Computed properties of La2Ni2Sn2SiGe (Amm2)

La2Ni2Sn2SiGe was modelled from LaNiSnSi (Cmcm; itself a constructed crystal) by making a 1 + 1 superlattice of Si and Ge (001) planes (on the ordered crystal's own axes).

We optimised the atoms and lattice with plane-wave r2SCAN in VASP, keeping the symmetry. We then ran the hybrid HSE06 (VASP) on the result. For comparison we relaxed it with PBEsol (GPAW) and the machine-learned potential PET-OMat-S.

Computing times, on virtual CPUs of a shared Intel Xeon server
Method | k-points | One run
r2SCAN (VASP) | 8×8×8 | not given
r2SCAN (GPAW) | 8×8×8 | 39 min on 8 CPUs
PBEsol (GPAW) | 8×8×8 | 12 min on 8 CPUs
revTPSS (VASP) | 8×8×8 | not given
OFR2 (VASP) | 8×8×8 | not given
HSE06 (VASP) | 8×8×8 | not given
PET-OMat-S | n/a | under 1 s on 1 CPU
One run is the wall time to compute the 8-atom cell from scratch, at fixed geometry with those k-points, plus any analysis of its bands, orbitals and charges, which differs between methods. HSE06 (VASP) takes its exact exchange from every second k-point along each axis.

The properties listed below are for a state with no moment on Ni. HSE06 tends to make a metal's bands too wide and its moments too large, so a GGA is often nearer to measurement. The density of states is a broadened average over interpolated bands, and can be 20% or more from the value at the Fermi level itself.

The crystal is orthorhombic (Amm2). Its primitive cell in POSCAR format:
La2Ni2Sn2SiGe
1.0
-1.0231 4.2351 0
0 0 4.3897
9.1186 -0.0382 0
Ge Si Ni Sn La
1 1 2 2 2
Direct
0.7493 0.75 0.4985
0.2507 0.25 0.5013
0.3067 0.75 0.6133
0.6934 0.25 0.3868
0.4506 0.75 0.9012
0.5495 0.25 0.0989
0.1205 0.75 0.241
0.8794 0.25 0.7588

At 0 K, PET-OMat-S finds no imaginary vibration in a supercell of 32 atoms.

Formation energy (eV/atom): r2SCAN gives −0.761, PBEsol gives −0.780, PET-OMat-S gives −0.722
Volume per atom (Å³): r2SCAN gives 21.17, PBEsol gives 20.55, PET-OMat-S gives 21.35
Bulk modulus (GPa): PET-OMat-S gives 81
Density of states within 0.4 eV of E_F (states/eV per atom): r2SCAN gives 0.39, HSE06 gives 0.31, PBEsol gives 0.41

It has no band gap in r2SCAN. It has none in HSE06 either.